Relaxed structures from a DFT study of these cases:
- Si2Cl6 adsorbed on methylated amorphous SiO2 (a model of SiOCH), with 2.8 Si-CH3 and 1.4 OH per nm²
- the reaction O-H* + Si2Cl6 → O-Si(SiCl3)Cl2* + HCl on methylated amorphous SiO2 (a model of SiOCH), with 2.8 Si-CH3 and 1.4 OH per nm²
- the reaction O-H* + Si2Cl6 → O-SiCl3* + SiHCl3 on methylated amorphous SiO2 (a model of SiOCH), with 2.8 Si-CH3 and 1.4 OH per nm²

They can include metastable forms and reference structures, such as a clean host or a free molecule. Learned potentials proposed many of the starting structures, and made any amorphous part.

A slab (C4Cl6H20O56Si31), relaxed in r2SCAN+rVV10 with the first 34 atoms held:
117
Lattice="12.0481 0 0 -0.1842 12.0409 0 0 0 32.5" pbc="T T F"
H 6.495 8.504 6
H 1.397 2.37 6.221
H 5.891 4.253 6.189
H 11.44 11.547 6.236
O 0.269 11.59 6.618
O 0.771 2.226 6.933
O 8.161 3.645 7.092
H 10.634 4.226 7.212
Si 6.606 3.958 7.436
Si 6.571 8.685 7.449
Si 0.771 0.764 7.654
O 7.192 10.182 7.744
H 2.94 4.14 7.884
Si 9.444 3.98 8.027
O 5.941 2.668 8.148
O 7.549 7.546 8.092
O 5.076 8.57 8.086
O 2.237 0.405 8.21
O 6.488 5.182 8.481
O 9.145 0.083 8.704
O 11.695 0.874 8.784
O 9.067 5.368 8.81
O 3.884 10.753 8.875
O 9.703 2.679 8.951
Si 7.654 6.183 8.968
Si 7.948 10.878 9
Si 3.326 0.06 9.346
Si 10.2 1.178 9.301
Si 4.285 9.267 9.312
O 8.806 9.659 9.647
O 2.968 8.441 9.835
O 6.863 11.426 10.101
O 5.329 9.28 10.562
O 2.308 11.819 10.685
Si 3.019 4.298 9.331
O 3.021 5.893 9.468
O 4.474 1.163 9.662
Si 5.369 2.512 9.67
O 4.386 3.743 9.992
O 1.805 3.603 10.154
O 7.306 6.463 10.516
Si 2.853 7.023 10.579
O 6.538 2.622 10.811
O 10.325 1.085 10.904
Si 9.202 9.478 11.211
O 1.411 6.786 11.284
O 11.729 3.257 11.543
O 10.683 10.023 11.469
O 4.136 7.035 11.586
Si 1.299 3.316 11.668
O 9.02 7.965 11.719
Si 7.094 11.466 11.715
Si 10.468 2.33 11.928
O 9.043 3.155 11.867
Si 4.971 8.403 11.92
Si 7.583 2.411 12.037
Si 7.675 7.09 11.951
Si 2.001 0.294 12.13
O 7.937 0.845 12.069
O 8.175 10.348 12.095
O 1.969 1.929 12.216
O 0.309 11.836 12.329
O 6.411 7.965 12.517
O 1.681 4.574 12.649
Si 1.155 6.123 12.749
O 5.864 11.271 12.746
Si 11.433 10.603 12.775
O 3.986 9.252 12.874
O 8 5.959 13.033
O 11.69 6.14 13.341
O 0.279 9.357 13.277
O 2.733 11.615 13.254
O 10.759 1.817 13.42
O 7.084 2.763 13.54
H 9.218 3.889 13.75
O 1.928 7.17 13.74
O 10.384 11.229 13.858
Si 3.353 10.284 13.956
Si 1.133 8.481 14.341
Si 5.961 11.254 14.412
Si 10.326 0.679 14.491
O 9.178 4.284 14.631
Si 8.499 5.774 14.574
H 7.042 9.116 14.712
H 8.267 10.377 14.729
O 6.234 0.736 14.928
O 8.792 1.027 14.86
Si 7.387 1.872 14.912
Si 11.296 6.492 14.921
O 2.266 9.496 14.875
O 9.705 6.814 14.952
O 4.52 10.736 14.952
C 7.26 10.129 15.055
H 6.225 5.47 15.434
O 0.055 7.861 15.376
Cl 2.627 2.078 15.579
H 11.539 4.159 15.628
C 7.098 6.054 15.728
H 6.82 7.11 15.7
O 11.283 0.71 15.793
C 11.844 5.126 16.026
H 0.885 5.142 16.119
H 7.228 10.136 16.147
H 11.315 1.492 16.348
C 7.235 2.789 16.491
H 6.319 3.379 16.522
H 8.083 3.438 16.69
H 7.353 5.808 16.759
H 11.427 5.236 17.029
H 7.167 2.044 17.288
Si 2.614 2.173 17.603
Cl 2.043 10.704 17.904
Cl 3.763 3.739 18.219
Cl 5.136 11.906 18.2
Cl 0.702 2.482 18.275
Si 3.354 0.196 18.592
Cl 3.108 0.398 20.605

A slab (C4Cl6H20O56Si31), relaxed in r2SCAN+rVV10 with the first 34 atoms held:
117
Lattice="12.0481 0 0 -0.1842 12.0409 0 0 0 32.5" pbc="T T F"
H 6.495 8.504 6
H 1.397 2.37 6.221
H 5.891 4.253 6.189
H 11.44 11.547 6.236
O 0.269 11.59 6.618
O 0.771 2.226 6.933
O 8.161 3.645 7.092
H 10.634 4.226 7.212
Si 6.606 3.958 7.436
Si 6.571 8.685 7.449
Si 0.771 0.764 7.654
O 7.192 10.182 7.744
H 2.94 4.14 7.884
Si 9.444 3.98 8.027
O 5.941 2.668 8.148
O 7.549 7.546 8.092
O 5.076 8.57 8.086
O 2.237 0.405 8.21
O 6.488 5.182 8.481
O 9.145 0.083 8.704
O 11.695 0.874 8.784
O 9.067 5.368 8.81
O 3.884 10.753 8.875
O 9.703 2.679 8.951
Si 7.654 6.183 8.968
Si 7.948 10.878 9
Si 3.326 0.06 9.346
Si 10.2 1.178 9.301
Si 4.285 9.267 9.312
O 8.806 9.659 9.647
O 2.968 8.441 9.835
O 6.863 11.426 10.101
O 5.329 9.28 10.562
O 2.308 11.819 10.685
Si 3.013 4.297 9.331
O 3.006 5.892 9.468
O 4.472 1.164 9.663
Si 5.366 2.515 9.67
O 4.382 3.746 9.99
O 1.801 3.594 10.152
O 7.309 6.464 10.516
Si 2.849 7.023 10.58
O 6.536 2.629 10.809
O 10.326 1.087 10.904
Si 9.202 9.485 11.214
O 1.408 6.794 11.293
O 11.728 3.256 11.55
O 10.677 10.039 11.486
O 4.138 7.028 11.578
Si 1.299 3.315 11.669
O 9.022 7.97 11.719
Si 7.09 11.467 11.715
Si 10.466 2.329 11.933
O 9.04 3.152 11.877
Si 4.971 8.397 11.916
Si 7.575 2.412 12.039
Si 7.679 7.091 11.952
Si 2.009 0.294 12.131
O 7.93 0.847 12.062
O 8.174 10.352 12.098
O 1.969 1.928 12.22
O 0.321 11.831 12.347
O 6.411 7.963 12.516
O 1.691 4.574 12.644
O 5.86 11.267 12.745
Si 1.16 6.121 12.756
Si 11.432 10.608 12.794
O 3.975 9.242 12.865
O 8.007 5.965 13.036
O 0.265 9.351 13.294
O 2.75 11.617 13.251
O 10.76 1.808 13.42
O 11.701 6.122 13.36
O 7.061 2.759 13.538
H 9.209 3.888 13.746
O 1.933 7.173 13.743
Si 3.357 10.277 13.948
O 10.416 11.245 13.903
Si 1.131 8.475 14.351
Si 5.966 11.246 14.411
Si 10.303 0.704 14.516
O 9.16 4.276 14.63
Si 8.5 5.772 14.579
H 7.066 9.117 14.669
H 8.279 10.388 14.734
O 8.756 1.012 14.83
O 6.209 0.729 14.929
Si 7.363 1.868 14.911
Si 11.303 6.469 14.942
O 2.258 9.508 14.875
O 4.53 10.708 14.947
O 9.714 6.801 14.961
C 7.271 10.122 15.042
H 6.227 5.468 15.434
O 0.063 7.843 15.387
C 7.095 6.062 15.725
H 6.81 7.116 15.682
H 11.425 4.154 15.771
O 11.098 0.906 15.906
H 12.03 0.677 15.955
H 0.883 5.048 16.061
C 11.84 5.117 16.066
H 7.227 10.1 16.133
Cl 2.395 0.582 16.412
C 7.22 2.774 16.497
H 6.29 3.342 16.553
H 8.06 3.435 16.687
H 7.346 5.831 16.761
H 11.532 5.326 17.093
H 7.188 2.018 17.285
Cl 4.209 8.528 17.441
Cl 0.444 10.152 17.76
Si 2.007 11.412 18.052
Cl 5.556 11.469 18.27
Si 3.968 10.222 18.532
Cl 1.82 0.571 19.653
Cl 3.848 9.697 20.497

A slab (C4Cl6H20O56Si31), relaxed in r2SCAN+rVV10 with the first 34 atoms held:
117
Lattice="12.0481 0 0 -0.1842 12.0409 0 0 0 32.5" pbc="T T F"
H 6.495 8.504 6
H 1.397 2.37 6.221
H 5.891 4.253 6.189
H 11.44 11.547 6.236
O 0.269 11.59 6.618
O 0.771 2.226 6.933
O 8.161 3.645 7.092
H 10.634 4.226 7.212
Si 6.606 3.958 7.436
Si 6.571 8.685 7.449
Si 0.771 0.764 7.654
O 7.192 10.182 7.744
H 2.94 4.14 7.884
Si 9.444 3.98 8.027
O 5.941 2.668 8.148
O 7.549 7.546 8.092
O 5.076 8.57 8.086
O 2.237 0.405 8.21
O 6.488 5.182 8.481
O 9.145 0.083 8.704
O 11.695 0.874 8.784
O 9.067 5.368 8.81
O 3.884 10.753 8.875
O 9.703 2.679 8.951
Si 7.654 6.183 8.968
Si 7.948 10.878 9
Si 3.326 0.06 9.346
Si 10.2 1.178 9.301
Si 4.285 9.267 9.312
O 8.806 9.659 9.647
O 2.968 8.441 9.835
O 6.863 11.426 10.101
O 5.329 9.28 10.562
O 2.308 11.819 10.685
Si 3.018 4.298 9.33
O 3.018 5.893 9.467
O 4.473 1.164 9.663
Si 5.368 2.514 9.67
O 4.385 3.744 9.991
O 1.805 3.596 10.15
O 7.304 6.466 10.515
Si 2.851 7.022 10.579
O 6.54 2.628 10.806
O 10.329 1.087 10.903
Si 9.2 9.483 11.214
O 1.407 6.783 11.282
O 11.731 3.26 11.545
O 10.677 10.031 11.485
O 4.134 7.034 11.585
Si 1.303 3.315 11.666
O 9.019 7.968 11.718
Si 7.091 11.469 11.716
Si 10.472 2.33 11.93
O 9.045 3.153 11.875
Si 4.969 8.403 11.92
Si 7.58 2.412 12.035
Si 7.673 7.093 11.95
Si 2.006 0.29 12.132
O 7.937 0.848 12.055
O 8.173 10.352 12.098
O 1.967 1.925 12.216
O 0.318 11.826 12.339
O 6.409 7.967 12.517
O 1.699 4.571 12.643
Si 1.164 6.118 12.749
O 5.862 11.278 12.749
Si 11.432 10.602 12.792
O 3.98 9.251 12.873
O 7.999 5.964 13.03
O 0.263 9.349 13.302
O 2.735 11.615 13.262
O 10.773 1.809 13.416
O 11.707 6.114 13.358
O 7.065 2.759 13.533
H 9.21 3.898 13.712
O 1.938 7.177 13.726
O 10.414 11.244 13.896
Si 3.354 10.28 13.962
Si 1.135 8.471 14.352
Si 5.958 11.259 14.417
Si 10.307 0.703 14.505
O 9.173 4.277 14.601
Si 8.508 5.771 14.568
H 7.051 9.125 14.705
H 8.269 10.393 14.739
O 8.759 1.002 14.816
O 6.211 0.742 14.937
Si 7.373 1.87 14.906
Si 11.304 6.464 14.937
O 9.717 6.808 14.944
O 2.261 9.498 14.883
O 4.524 10.724 14.955
C 7.262 10.137 15.056
Cl 2.526 2.342 15.441
H 6.258 5.434 15.447
O 0.078 7.825 15.391
C 7.117 6.043 15.73
H 6.809 7.09 15.691
H 11.322 4.157 15.8
H 0.001 0.813 15.929
O 11.095 0.905 15.901
H 0.843 4.962 15.977
C 11.81 5.096 16.057
H 7.224 10.136 16.148
Cl 3.497 5.882 16.306
C 7.265 2.784 16.489
H 6.362 3.391 16.545
H 8.13 3.414 16.672
H 7.382 5.814 16.762
H 11.583 5.341 17.097
H 7.203 2.034 17.281
Si 2.767 2.542 17.457
Si 3.356 4.763 17.999
Cl 4.215 1.261 18.075
Cl 1.015 2.065 18.373
Cl 5.148 4.78 18.965
Cl 1.949 5.574 19.221

A slab (C4Cl6H20O56Si31), relaxed in r2SCAN+rVV10 with the first 34 atoms held:
117
Lattice="12.0481 0 0 -0.1842 12.0409 0 0 0 32.5" pbc="T T F"
H 6.495 8.504 6
H 1.397 2.37 6.221
H 5.891 4.253 6.189
H 11.44 11.547 6.236
O 0.269 11.59 6.618
O 0.771 2.226 6.933
O 8.161 3.645 7.092
H 10.634 4.226 7.212
Si 6.606 3.958 7.436
Si 6.571 8.685 7.449
Si 0.771 0.764 7.654
O 7.192 10.182 7.744
H 2.94 4.14 7.884
Si 9.444 3.98 8.027
O 5.941 2.668 8.148
O 7.549 7.546 8.092
O 5.076 8.57 8.086
O 2.237 0.405 8.21
O 6.488 5.182 8.481
O 9.145 0.083 8.704
O 11.695 0.874 8.784
O 9.067 5.368 8.81
O 3.884 10.753 8.875
O 9.703 2.679 8.951
Si 7.654 6.183 8.968
Si 7.948 10.878 9
Si 3.326 0.06 9.346
Si 10.2 1.178 9.301
Si 4.285 9.267 9.312
O 8.806 9.659 9.647
O 2.968 8.441 9.835
O 6.863 11.426 10.101
O 5.329 9.28 10.562
O 2.308 11.819 10.685
Si 3.015 4.298 9.331
O 3.017 5.893 9.468
O 4.474 1.163 9.663
Si 5.367 2.515 9.67
O 4.381 3.743 9.991
O 1.8 3.601 10.152
O 7.307 6.466 10.515
Si 2.853 7.023 10.58
O 6.54 2.636 10.805
O 10.324 1.083 10.903
Si 9.201 9.484 11.213
O 1.412 6.786 11.29
O 11.73 3.25 11.55
O 10.681 10.028 11.477
O 4.137 7.035 11.585
Si 1.301 3.312 11.668
O 9.02 7.971 11.721
Si 7.091 11.471 11.716
Si 10.471 2.321 11.935
O 9.048 3.152 11.877
Si 4.973 8.402 11.919
Si 7.579 2.419 12.034
Si 7.676 7.092 11.952
Si 2.004 0.293 12.131
O 7.929 0.853 12.054
O 8.178 10.358 12.098
O 1.975 1.927 12.215
O 0.312 11.836 12.327
O 6.413 7.968 12.518
O 1.689 4.568 12.649
O 5.863 11.277 12.749
Si 1.16 6.115 12.753
Si 11.444 10.598 12.778
O 3.99 9.251 12.877
O 8.001 5.962 13.032
O 0.298 9.352 13.266
O 2.728 11.609 13.259
O 10.767 1.794 13.42
O 11.698 6.128 13.351
O 7.068 2.771 13.533
H 9.227 3.897 13.715
O 1.937 7.16 13.742
O 10.428 11.219 13.899
Si 3.354 10.279 13.958
Si 1.141 8.471 14.338
Si 5.954 11.269 14.417
Si 10.307 0.679 14.501
O 9.192 4.28 14.602
Si 8.509 5.766 14.569
H 8.255 10.368 14.715
O 8.756 0.995 14.794
H 7.011 9.127 14.757
O 6.207 0.753 14.93
Si 7.378 1.874 14.899
Si 11.302 6.482 14.932
O 2.272 9.486 14.878
O 9.711 6.809 14.953
O 4.515 10.741 14.956
C 7.252 10.145 15.067
H 6.243 5.436 15.44
O 0.058 7.862 15.371
Cl 2.625 2.15 15.618
C 7.111 6.03 15.729
H 6.821 7.083 15.704
H 11.435 4.173 15.782
O 11.104 0.874 15.891
H 0.894 5.072 16.044
H 11.843 0.299 16.106
C 11.851 5.141 16.06
H 7.242 10.183 16.159
C 7.301 2.772 16.494
H 6.378 3.343 16.599
H 8.153 3.427 16.646
H 7.376 5.786 16.758
H 11.558 5.362 17.089
H 7.305 2.01 17.277
Cl 1.507 11.498 17.336
Si 2.678 1.248 17.436
Cl 4.592 0.896 18.01
Cl 11.696 2.624 18.774
Cl 2.418 4.471 18.916
Si 1.657 2.586 19.049
Cl 2.074 1.813 20.885

A slab (C4Cl6H20O56Si31), relaxed in r2SCAN+rVV10 with the first 34 atoms held:
117
Lattice="12.0481 0 0 -0.1842 12.0409 0 0 0 32.5" pbc="T T F"
H 6.495 8.504 6
H 1.397 2.37 6.221
H 5.891 4.253 6.189
H 11.44 11.547 6.236
O 0.269 11.59 6.618
O 0.771 2.226 6.933
O 8.161 3.645 7.092
H 10.634 4.226 7.212
Si 6.606 3.958 7.436
Si 6.571 8.685 7.449
Si 0.771 0.764 7.654
O 7.192 10.182 7.744
H 2.94 4.14 7.884
Si 9.444 3.98 8.027
O 5.941 2.668 8.148
O 7.549 7.546 8.092
O 5.076 8.57 8.086
O 2.237 0.405 8.21
O 6.488 5.182 8.481
O 9.145 0.083 8.704
O 11.695 0.874 8.784
O 9.067 5.368 8.81
O 3.884 10.753 8.875
O 9.703 2.679 8.951
Si 7.654 6.183 8.968
Si 7.948 10.878 9
Si 3.326 0.06 9.346
Si 10.2 1.178 9.301
Si 4.285 9.267 9.312
O 8.806 9.659 9.647
O 2.968 8.441 9.835
O 6.863 11.426 10.101
O 5.329 9.28 10.562
O 2.308 11.819 10.685
Si 3.014 4.297 9.331
O 3.013 5.892 9.468
O 4.474 1.163 9.663
Si 5.366 2.516 9.669
O 4.381 3.744 9.991
O 1.801 3.596 10.151
O 7.306 6.466 10.515
Si 2.85 7.023 10.58
O 6.541 2.636 10.801
O 10.324 1.083 10.903
Si 9.2 9.485 11.214
O 1.408 6.787 11.288
O 11.731 3.25 11.549
O 10.678 10.031 11.483
O 4.135 7.034 11.584
Si 1.301 3.31 11.668
O 9.018 7.971 11.721
Si 7.09 11.471 11.715
Si 10.47 2.322 11.935
O 9.046 3.152 11.878
Si 4.97 8.401 11.918
Si 7.577 2.419 12.032
Si 7.675 7.093 11.951
Si 2.007 0.293 12.132
O 7.928 0.853 12.053
O 8.176 10.358 12.099
O 1.975 1.927 12.217
O 0.315 11.834 12.33
O 6.41 7.967 12.518
O 1.69 4.569 12.645
Si 1.157 6.114 12.749
O 5.862 11.275 12.748
Si 11.442 10.602 12.784
O 3.983 9.252 12.87
O 8.001 5.962 13.03
O 11.696 6.124 13.35
O 0.292 9.353 13.274
O 2.729 11.612 13.265
O 10.769 1.798 13.42
O 7.056 2.77 13.527
H 9.223 3.896 13.714
O 1.934 7.158 13.739
O 10.43 11.229 13.906
Si 3.355 10.277 13.959
Si 1.139 8.467 14.338
Si 5.956 11.264 14.415
Si 10.302 0.689 14.505
O 9.185 4.277 14.601
Si 8.505 5.764 14.568
H 7.04 9.13 14.727
H 8.266 10.39 14.731
O 8.749 1.003 14.788
O 6.204 0.749 14.928
Si 7.37 1.876 14.895
Si 11.3 6.476 14.931
O 2.272 9.48 14.877
O 9.709 6.805 14.953
O 4.522 10.727 14.955
C 7.26 10.145 15.061
H 6.242 5.424 15.435
O 0.057 7.854 15.372
C 7.101 6.032 15.721
H 6.798 7.081 15.677
Cl 3.239 2.4 15.792
H 11.445 4.161 15.764
O 11.081 0.894 15.903
H 11.863 0.37 16.099
H 0.89 5.072 16.056
C 11.846 5.13 16.057
H 7.234 10.159 16.154
C 7.278 2.78 16.485
H 6.349 3.343 16.579
H 8.121 3.445 16.644
H 7.361 5.806 16.756
Cl 1.668 11.681 17.017
H 11.534 5.338 17.083
H 7.284 2.021 17.27
Si 2.582 1.496 17.485
Cl 1.114 2.606 18.343
Cl 5.464 11.89 18.338
Si 4.266 1.154 19.057
Cl 5.144 2.926 19.531
Cl 3.401 0.362 20.719

A slab (C4Cl6H20O56Si31), relaxed in r2SCAN+rVV10 with the first 34 atoms held:
117
Lattice="12.0481 0 0 -0.1842 12.0409 0 0 0 32.5" pbc="T T F"
H 6.495 8.504 6
H 1.397 2.37 6.221
H 5.891 4.253 6.189
H 11.44 11.547 6.236
O 0.269 11.59 6.618
O 0.771 2.226 6.933
O 8.161 3.645 7.092
H 10.634 4.226 7.212
Si 6.606 3.958 7.436
Si 6.571 8.685 7.449
Si 0.771 0.764 7.654
O 7.192 10.182 7.744
H 2.94 4.14 7.884
Si 9.444 3.98 8.027
O 5.941 2.668 8.148
O 7.549 7.546 8.092
O 5.076 8.57 8.086
O 2.237 0.405 8.21
O 6.488 5.182 8.481
O 9.145 0.083 8.704
O 11.695 0.874 8.784
O 9.067 5.368 8.81
O 3.884 10.753 8.875
O 9.703 2.679 8.951
Si 7.654 6.183 8.968
Si 7.948 10.878 9
Si 3.326 0.06 9.346
Si 10.2 1.178 9.301
Si 4.285 9.267 9.312
O 8.806 9.659 9.647
O 2.968 8.441 9.835
O 6.863 11.426 10.101
O 5.329 9.28 10.562
O 2.308 11.819 10.685
Si 3.015 4.298 9.331
O 3.015 5.893 9.467
O 4.473 1.163 9.662
Si 5.366 2.514 9.668
O 4.383 3.745 9.991
O 1.803 3.598 10.153
O 7.31 6.462 10.517
Si 2.852 7.023 10.579
O 6.539 2.628 10.802
O 10.324 1.086 10.904
Si 9.203 9.484 11.213
O 1.41 6.787 11.288
O 11.731 3.255 11.547
O 10.681 10.032 11.483
O 4.138 7.032 11.582
Si 1.303 3.312 11.67
O 9.023 7.97 11.719
Si 7.091 11.47 11.715
Si 10.467 2.332 11.928
O 9.042 3.158 11.865
Si 4.974 8.399 11.919
Si 7.579 2.417 12.03
Si 7.68 7.091 11.952
Si 2.006 0.291 12.133
O 7.932 0.851 12.065
O 8.176 10.354 12.097
O 1.973 1.926 12.218
O 0.314 11.835 12.338
O 6.414 7.963 12.517
O 1.69 4.571 12.647
O 5.862 11.272 12.745
Si 1.16 6.119 12.752
Si 11.434 10.607 12.79
O 3.99 9.244 12.877
O 8.012 5.964 13.035
O 2.74 11.604 13.25
O 0.269 9.355 13.296
O 10.75 1.817 13.419
O 11.699 6.124 13.355
O 7.066 2.775 13.526
H 9.213 3.889 13.741
O 1.932 7.17 13.738
O 10.397 11.241 13.884
Si 3.357 10.276 13.958
Si 1.136 8.475 14.349
Si 5.955 11.264 14.412
Si 10.299 0.692 14.495
O 9.171 4.275 14.626
Si 8.506 5.772 14.577
H 7.038 9.134 14.741
H 8.268 10.389 14.719
O 8.759 1.03 14.838
O 6.205 0.751 14.918
Si 7.359 1.884 14.899
Si 11.309 6.475 14.937
O 2.273 9.488 14.877
O 9.719 6.8 14.966
O 4.524 10.727 14.955
C 7.264 10.152 15.061
H 6.227 5.487 15.429
O 0.07 7.844 15.389
H 11.441 4.155 15.72
C 7.105 6.06 15.727
H 6.839 7.119 15.703
O 11.21 0.777 15.83
Cl 2.574 1.755 15.789
H 0.893 5.04 16.049
C 11.851 5.11 16.047
H 7.247 10.179 16.154
H 11.052 1.5 16.441
C 7.218 2.799 16.48
H 6.295 3.377 16.522
H 8.059 3.457 16.672
H 7.355 5.808 16.758
H 11.533 5.296 17.076
H 7.165 2.051 17.274
Si 2.078 1.045 17.624
Cl 1.297 11.155 17.55
Cl 0.597 2.218 18.424
Cl 5.206 11.988 18.362
Si 3.913 1.167 19.048
Cl 4.591 3.086 19.15
Cl 3.351 0.56 20.908

A slab (C4H20O56Si29), relaxed in r2SCAN+rVV10 with the first 34 atoms held:
109
Lattice="12.0481 0 0 -0.1842 12.0409 0 0 0 32.5" pbc="T T F"
H 6.495 8.504 6
H 1.397 2.37 6.221
H 5.891 4.253 6.189
H 11.44 11.547 6.236
O 0.269 11.59 6.618
O 0.771 2.226 6.933
O 8.161 3.645 7.092
H 10.634 4.226 7.212
Si 6.606 3.958 7.436
Si 6.571 8.685 7.449
Si 0.771 0.764 7.654
O 7.192 10.182 7.744
H 2.94 4.14 7.884
Si 9.444 3.98 8.027
O 5.941 2.668 8.148
O 7.549 7.546 8.092
O 5.076 8.57 8.086
O 2.237 0.405 8.21
O 6.488 5.182 8.481
O 9.145 0.083 8.704
O 11.695 0.874 8.784
O 9.067 5.368 8.81
O 3.884 10.753 8.875
O 9.703 2.679 8.951
Si 7.654 6.183 8.968
Si 7.948 10.878 9
Si 3.326 0.06 9.346
Si 10.2 1.178 9.301
Si 4.285 9.267 9.312
O 8.806 9.659 9.647
O 2.968 8.441 9.835
O 6.863 11.426 10.101
O 5.329 9.28 10.562
O 2.308 11.819 10.685
Si 3.016 4.298 9.331
O 3.015 5.893 9.468
O 4.473 1.163 9.661
Si 5.366 2.514 9.669
O 4.384 3.744 9.991
O 1.801 3.601 10.151
O 7.306 6.463 10.516
Si 2.851 7.023 10.58
O 6.536 2.624 10.809
O 10.323 1.086 10.904
Si 9.204 9.48 11.212
O 1.409 6.792 11.288
O 11.726 3.259 11.542
O 10.683 10.023 11.477
O 4.136 7.033 11.584
Si 1.298 3.315 11.667
O 9.019 7.967 11.72
Si 7.093 11.466 11.714
Si 10.465 2.334 11.925
O 9.039 3.157 11.866
Si 4.968 8.402 11.919
Si 7.578 2.412 12.036
Si 7.674 7.091 11.951
Si 2.005 0.293 12.134
O 7.932 0.846 12.07
O 8.179 10.352 12.095
O 1.965 1.928 12.213
O 0.313 11.832 12.331
O 6.409 7.964 12.517
O 1.681 4.575 12.645
O 5.863 11.262 12.741
Si 1.155 6.124 12.75
Si 11.435 10.603 12.783
O 3.976 9.248 12.87
O 8.001 5.96 13.033
O 11.691 6.133 13.346
O 0.273 9.354 13.291
O 2.736 11.614 13.259
O 10.752 1.82 13.417
O 7.075 2.764 13.538
O 1.927 7.17 13.742
H 9.21 3.883 13.755
O 10.392 11.237 13.871
Si 3.352 10.279 13.96
Si 1.133 8.479 14.352
Si 5.964 11.243 14.407
Si 10.318 0.687 14.491
O 9.167 4.279 14.635
Si 8.497 5.773 14.575
H 7.06 9.113 14.706
H 8.278 10.379 14.72
O 6.228 0.726 14.921
O 8.783 1.031 14.857
Si 7.372 1.868 14.907
Si 11.296 6.484 14.926
O 2.266 9.495 14.883
O 4.531 10.715 14.948
O 9.706 6.808 14.955
C 7.273 10.127 15.047
H 6.223 5.47 15.428
O 0.058 7.848 15.384
H 11.512 4.15 15.628
C 7.094 6.056 15.724
H 6.815 7.111 15.694
O 11.263 0.751 15.804
C 11.832 5.111 16.032
H 0.872 5.113 16.124
H 7.244 10.135 16.14
H 11.214 1.532 16.356
C 7.209 2.776 16.491
H 6.288 3.358 16.523
H 8.05 3.431 16.698
H 7.347 5.811 16.756
H 11.413 5.227 17.033
H 7.145 2.023 17.28

A slab (C4H20O56Si29), relaxed in r2SCAN+rVV10 with the first 34 atoms held:
109
Lattice="12.0481 0 0 -0.1842 12.0409 0 0 0 32.5" pbc="T T F"
H 6.495 8.504 6
H 1.397 2.37 6.221
H 5.891 4.253 6.189
H 11.44 11.547 6.236
O 0.269 11.59 6.618
O 0.771 2.226 6.933
O 8.161 3.645 7.092
H 10.634 4.226 7.212
Si 6.606 3.958 7.436
Si 6.571 8.685 7.449
Si 0.771 0.764 7.654
O 7.192 10.182 7.744
H 2.94 4.14 7.884
Si 9.444 3.98 8.027
O 5.941 2.668 8.148
O 7.549 7.546 8.092
O 5.076 8.57 8.086
O 2.237 0.405 8.21
O 6.488 5.182 8.481
O 9.145 0.083 8.704
O 11.695 0.874 8.784
O 9.067 5.368 8.81
O 3.884 10.753 8.875
O 9.703 2.679 8.951
Si 7.654 6.183 8.968
Si 7.948 10.878 9
Si 3.326 0.06 9.346
Si 10.2 1.178 9.301
Si 4.285 9.267 9.312
O 8.806 9.659 9.647
O 2.968 8.441 9.835
O 6.863 11.426 10.101
O 5.329 9.28 10.562
O 2.308 11.819 10.685
Si 3.014 4.298 9.331
O 3.008 5.892 9.47
O 4.473 1.164 9.663
Si 5.367 2.515 9.67
O 4.383 3.745 9.99
O 1.801 3.596 10.151
O 7.307 6.465 10.516
Si 2.849 7.024 10.581
O 6.538 2.628 10.808
O 10.325 1.085 10.903
Si 9.201 9.482 11.212
O 1.407 6.794 11.292
O 11.728 3.256 11.547
O 10.68 10.032 11.476
O 4.136 7.032 11.583
Si 1.299 3.315 11.667
O 9.019 7.969 11.72
Si 7.092 11.467 11.715
Si 10.468 2.327 11.932
O 9.042 3.152 11.876
Si 4.968 8.401 11.918
Si 7.577 2.412 12.038
Si 7.674 7.092 11.952
Si 2.008 0.295 12.131
O 7.932 0.847 12.063
O 8.178 10.354 12.097
O 1.968 1.929 12.216
O 0.318 11.832 12.336
O 6.408 7.966 12.517
O 1.688 4.575 12.643
O 5.862 11.264 12.743
Si 1.158 6.121 12.755
Si 11.437 10.603 12.781
O 3.972 9.249 12.865
O 8.001 5.964 13.034
O 0.277 9.351 13.28
O 2.736 11.62 13.264
O 10.764 1.804 13.419
O 11.699 6.126 13.359
O 7.066 2.76 13.538
H 9.214 3.891 13.74
O 1.933 7.171 13.743
O 10.419 11.236 13.893
Si 3.354 10.28 13.956
Si 1.134 8.476 14.346
Si 5.963 11.247 14.41
Si 10.308 0.693 14.506
O 9.165 4.277 14.624
Si 8.5 5.771 14.576
H 7.07 9.118 14.687
H 8.277 10.393 14.741
O 8.768 1.017 14.833
O 6.219 0.729 14.927
Si 7.37 1.869 14.91
Si 11.3 6.48 14.939
O 2.257 9.506 14.88
O 4.53 10.711 14.949
O 9.71 6.807 14.954
C 7.27 10.127 15.049
H 6.23 5.461 15.434
O 0.058 7.856 15.381
C 7.098 6.053 15.726
H 6.811 7.107 15.69
H 11.426 4.166 15.77
O 11.121 0.877 15.893
H 11.992 0.488 15.975
H 0.879 5.066 16.068
C 11.836 5.13 16.067
H 7.224 10.116 16.14
C 7.228 2.773 16.497
H 6.306 3.353 16.546
H 8.075 3.423 16.694
H 7.353 5.816 16.759
H 11.521 5.339 17.092
H 7.18 2.015 17.283
